Relaxed surfaces of BiUKBaO7 (P21/m)

Miller indices refer to the conventional cell with roughly a = 6.7 Å, b = 7.9 Å, c = 7.0 Å, beta = 108.7°. A slab's termination, or an adsorbate's site, needn't be the most stable one. Unless it was free, the lattice is the bulk crystal's, which may come from another functional.

A (12-1) slab (8 Ba, 8 Bi, 8 K, 56 O and 8 U atoms), relaxed in r2SCAN:
88
Lattice="8.1118 0 0 0.2098 13.7886 0 0 0 29.3694" pbc="T T F"
O 0.493 9.431 8.803
O 5.659 5.453 8.936
O 1.647 12.288 8.887
O 6.714 13.244 8.88
O 3.437 9.16 9.371
K 4.258 11.638 9.4
O 7.745 1.93 9.507
Ba 6.002 8.056 9.531
K 8.099 4.582 9.599
O 2.953 6.427 9.656
Bi 8.214 11.398 9.734
Ba 1.932 0.835 9.889
O 2.551 3.442 9.915
Bi 4.118 4.685 9.914
U 1.878 8.289 9.959
U 6.241 0.979 10.137
O 6.484 10.592 10.325
O 0.349 7.266 10.436
O 4.513 0.266 10.516
O 5.418 3.029 10.69
O 8.043 13.161 11.054
O 1.232 10.337 11.255
O 4.283 5.028 11.964
O 2.643 8.191 12.033
O 5.618 7.693 12.05
O 7.497 4.372 12.335
O 6.719 1.542 12.416
O 1.54 1.035 12.456
O 3.767 11.043 12.472
Ba 1.978 3.564 12.884
U 5.952 3.539 12.98
Ba 6.257 10.181 13.033
K 4.212 13.723 13.042
Bi 4.089 6.894 13.093
K 8.14 6.886 13.084
Bi 8.287 13.714 13.093
U 2.27 10.205 13.195
O 4.422 2.694 13.614
O 6.667 12.666 13.671
O 0.717 9.392 13.841
O 1.529 12.193 13.827
O 2.514 5.98 13.948
O 3.988 8.693 14.227
O 5.476 5.719 14.345
O 6.796 3.439 15.025
O 0.173 0.465 15.143
O 1.647 3.177 15.422
O 2.842 10.753 15.542
O 3.653 13.554 15.529
O 5.816 10.28 15.699
O 7.851 6.463 15.756
U 2.101 12.741 16.174
Bi 0.072 2.264 16.276
K 4.133 2.271 16.286
K 0.159 9.223 16.327
Bi 4.195 9.232 16.276
Ba 6.226 12.765 16.336
U 6.321 5.618 16.39
Ba 2.183 5.593 16.486
O 2.621 8.123 16.914
O 0.604 11.903 16.898
O 4.776 4.786 17.034
O 5.554 7.615 16.954
O 1.517 0.967 17.337
O 6.655 1.464 17.319
O 7.989 4.129 17.405
O 3.139 12.61 18.115
O 4.44 9.785 18.315
O 6.855 6.128 18.679
O 3.812 1.892 18.934
O 7.76 8.891 18.853
O 5.999 12.355 19.044
U 6.032 8.178 19.232
U 2.282 0.869 19.41
Bi 8.154 4.473 19.455
O 1.609 5.715 19.454
Ba 2.229 8.322 19.481
Bi 4.268 11.548 19.635
O 1.208 2.73 19.713
Ba 6.271 1.102 19.839
K 4.173 4.575 19.771
O 4.528 7.228 19.862
K 8.224 11.308 19.969
O 0.933 13.786 19.999
O 6.614 3.705 20.433
O 5.768 9.702 20.49
O 2.723 10.658 20.483
O 3.878 13.515 20.566

A (100) slab (4 Ba, 4 Bi, 4 K, 28 O and 4 U atoms), relaxed in r2SCAN with the first 19 atoms held:
44
Lattice="7.0172 0 0 0 7.9001 0 0 0 27.4812" pbc="T T F"
O 5.119 4.122 11.733
O 0.539 5.925 11.668
O 5.119 7.728 11.733
Ba 3.612 1.975 12.182
Bi 0 0 12.359
Bi 0 3.95 12.359
Ba 3.405 5.925 12.535
O 1.898 0.172 12.984
O 6.478 1.975 13.049
O 1.898 3.778 12.984
O 6.368 4.322 14.432
O 6.368 7.528 14.432
O 4.172 1.975 14.822
O 4.122 5.925 15.24
U 5.944 1.975 15.398
K 2.405 0 15.625
K 2.405 3.95 15.625
U 5.883 5.925 15.851
O 0.688 1.975 16.009
O 1.68 4.159 8.14
O 1.68 7.691 8.14
O 6.528 1.975 8.214
O 6.482 5.925 8.638
U 1.209 1.975 8.934
K 4.739 3.972 8.924
K 4.739 7.878 8.924
U 1.216 5.925 9.203
O 2.997 1.975 9.548
O 2.964 5.925 9.892
O 0.627 0.497 10.411
O 0.627 3.453 10.411
O 0.608 5.925 16.547
O 5.367 0.345 16.826
O 5.367 3.605 16.826
O 5.281 5.925 18.217
Bi 4.751 0.049 18.794
Bi 4.751 3.901 18.794
O 2.749 4.255 18.752
O 2.749 7.595 18.752
Ba 1.338 1.975 18.936
O 4.078 1.975 19.229
Ba 0.904 5.925 19.272
O 6.542 0.201 19.721
O 6.542 3.749 19.721

A (11-1) slab (6 Ba, 6 Bi, 6 K, 42 O and 6 U atoms), relaxed in r2SCAN with the first 22 atoms held:
66
Lattice="8.1118 0 0 -3.951 9.7129 0 0 0 29.055" pbc="T T F"
U 1.811 0.055 12.52
Ba 5.95 0.072 12.496
O 6.483 2.679 12.541
O -1.284 7.748 12.589
O 1.629 7.238 12.957
O 1.284 2.496 13.142
O -3.654 9.137 13.402
Bi 0 6.426 13.798
K 4.056 6.426 13.798
O 3.654 3.714 14.194
O 2.667 0.642 14.454
O -1.629 5.613 14.639
O 1.284 5.104 15.007
O 5.58 0.459 15.055
U 2.14 3.083 15.076
Ba 6.113 3.066 15.1
O 0.237 7.541 15.633
O 0.603 2.469 15.935
Bi 0 9.638 16.096
K 4.056 9.638 16.096
O 3.348 7.095 16.257
O 3.714 2.023 16.559
O -0.97 4.033 7.106
Ba 1.375 3.255 7.8
O 1.344 0.784 8.015
O 5.128 2.24 8.025
U 5.468 4.124 8.068
O 3.574 4.425 8.565
O -2.442 6.133 8.579
K -0.061 9.653 8.869
Bi 4.208 9.566 9.289
O -0.138 7.055 9.768
O 2.4 8.747 9.84
O -1.476 4.125 9.999
O 1.496 3.631 10.308
Ba 2.22 6.202 10.514
O -2.548 8.52 10.466
U -1.691 6.426 10.577
O 0.123 1.082 10.99
O 4.797 5.864 11.343
K 4.052 3.241 11.443
Bi -0.048 3.209 11.502
O 3.328 0.678 11.616
O -0.103 5.285 11.985
O 2.686 4.402 17.141
U 1.819 6.461 17.099
O -1.604 9.155 17.221
Ba -2.175 6.512 17.277
O 5.77 3.909 17.426
O 1.33 8.727 17.594
O 0.31 5.827 17.997
K -0.112 3.153 18.441
Bi 4.124 3.253 18.398
O 7.564 0.533 18.643
O 2.771 7.031 19.028
O 4.726 1.444 19.268
U 2.154 9.396 19.544
O 2.207 2.822 19.7
Ba 2.098 0.005 19.76
O 4.58 4.65 19.836
O -2.295 7.222 19.884
O 1.676 3.887 20.288
O 0.657 8.662 20.462
K 0.089 6.143 20.621
Bi 4.07 6.535 20.667
O 3.522 8.943 20.95

A (32-1) slab (12 Ba, 12 Bi, 12 K, 84 O and 12 U atoms), relaxed in r2SCAN with the first 44 atoms held:
132
Lattice="11.3231 0 0 0.4496 16.0989 0 0 0 26.325" pbc="T T F"
O 4.16 5.252 11.873
O 1.772 6.567 11.893
Ba 11.377 4.116 11.996
O 4.796 10.59 12.007
U 5.881 12.104 11.976
O 6.982 13.608 11.977
O 7.907 2.417 12.091
O 1.512 9.584 12.057
O 10.725 14.389 12.109
Bi 0 0 12.169
K 5.662 0 12.169
O 1.047 1.709 12.229
Bi 0.225 8.049 12.169
K 5.886 8.049 12.169
O 3.866 13.681 12.247
O 6.976 5.509 12.332
O 10.261 6.515 12.282
Ba 0.395 11.982 12.343
O 4.791 2.49 12.362
U 5.892 3.995 12.363
O 10 9.532 12.446
O 7.612 10.846 12.466
O 10.115 0.533 13.879
O 1.629 15.317 13.859
O 9.854 3.55 14.043
O 1.815 4.556 13.993
U 2.9 6.07 13.962
O 4.001 7.574 13.963
Ba 8.846 14.181 13.982
O 7.745 8.355 14.096
O 5.375 12.482 14.078
K 2.906 2.015 14.156
Bi 8.567 2.015 14.156
O 0.885 7.647 14.234
K 3.13 10.065 14.156
Bi 8.792 10.065 14.156
O 9.839 11.774 14.216
O 7.28 0.481 14.268
Ba 8.738 5.948 14.329
O 2.26 12.555 14.349
U 3.36 14.059 14.349
O 4.445 15.574 14.318
O 7.02 3.497 14.432
O 4.631 4.812 14.452
O 6.668 13.572 7.482
O 6.938 5.388 7.64
O 5.202 10.215 7.801
Ba 5.742 0.129 7.933
K 11.345 3.915 7.998
O 10.336 6.623 8
O 0.987 9.78 8.037
O 9.749 1.255 8.129
O 4.443 2.418 8.07
O 7.253 2.374 8.122
K 0.38 12.325 8.105
Ba 5.872 7.622 8.225
U 11.268 8.215 8.167
O 2.084 14.645 8.237
Bi 5.783 3.898 8.292
O 9.475 9.473 8.305
Bi 6 11.941 8.335
O 1.125 1.47 8.404
O 10.625 14.616 8.387
U 11.765 16.079 8.535
O 4.36 5.457 8.616
O 1.632 7.26 8.885
O 4.686 12.482 9.801
O 4.565 15.508 9.828
U 8.468 1.951 9.884
O 9.541 3.512 9.915
Ba 2.974 10 9.921
O 7.247 11.477 9.881
O 7.367 0.382 9.963
O 1.882 4.361 9.991
K 8.626 5.963 10.1
O 4.172 7.72 10.145
K 8.869 13.984 10.116
Bi 3.126 14.107 10.068
Bi 3.003 6.034 10.155
O 10.734 8.481 10.221
Ba 2.92 1.932 10.25
O 6.343 3.725 10.276
O 7.692 8.535 10.251
U 8.928 9.944 10.336
O 10.042 11.434 10.279
O 1.946 12.492 10.255
O 10.168 0.714 10.544
O 1.756 15.61 10.595
O 7.486 10.554 15.73
O 9.948 9.35 15.781
U 11.187 0.121 15.989
O 2.449 6.34 16.049
O 10.522 14.73 16.046
O 1.1 1.53 16.074
O 9.381 1.584 16.104
Ba 5.872 8.133 16.075
O 7.296 13.672 16.07
O 4.62 2.345 16.18
Bi 5.789 4.031 16.17
K 0.166 4.102 16.225
K 0.372 12.179 16.209
O 6.91 5.704 16.334
Bi 6.116 12.057 16.257
Ba 5.818 0.065 16.404
O 10.574 6.553 16.41
U 0.324 8.114 16.441
O 1.425 9.683 16.362
O 1.994 14.686 16.444
O 4.677 10.655 16.497
O 4.556 13.681 16.524
O 7.16 2.805 17.44
O 4.432 4.607 17.709
U 8.8 10.085 17.79
O 7.667 8.595 17.921
O 9.94 11.548 17.938
O 10.64 0.592 18.02
Bi 3.009 6.167 18.034
Bi 3.242 14.223 17.99
Ba 2.92 2.443 18.1
O 7.158 11.518 18.088
U 8.848 1.849 18.158
O 1.539 7.691 18.204
O 10.366 8.81 18.197
K 8.862 13.839 18.22
O 7.805 0.284 18.288
O 9.779 3.442 18.325
K 8.77 6.15 18.327
O 4.349 7.647 18.255
Ba 3.05 9.936 18.392
O 4.039 15.949 18.524
O 1.854 4.677 18.685
O 2.573 12.591 18.843
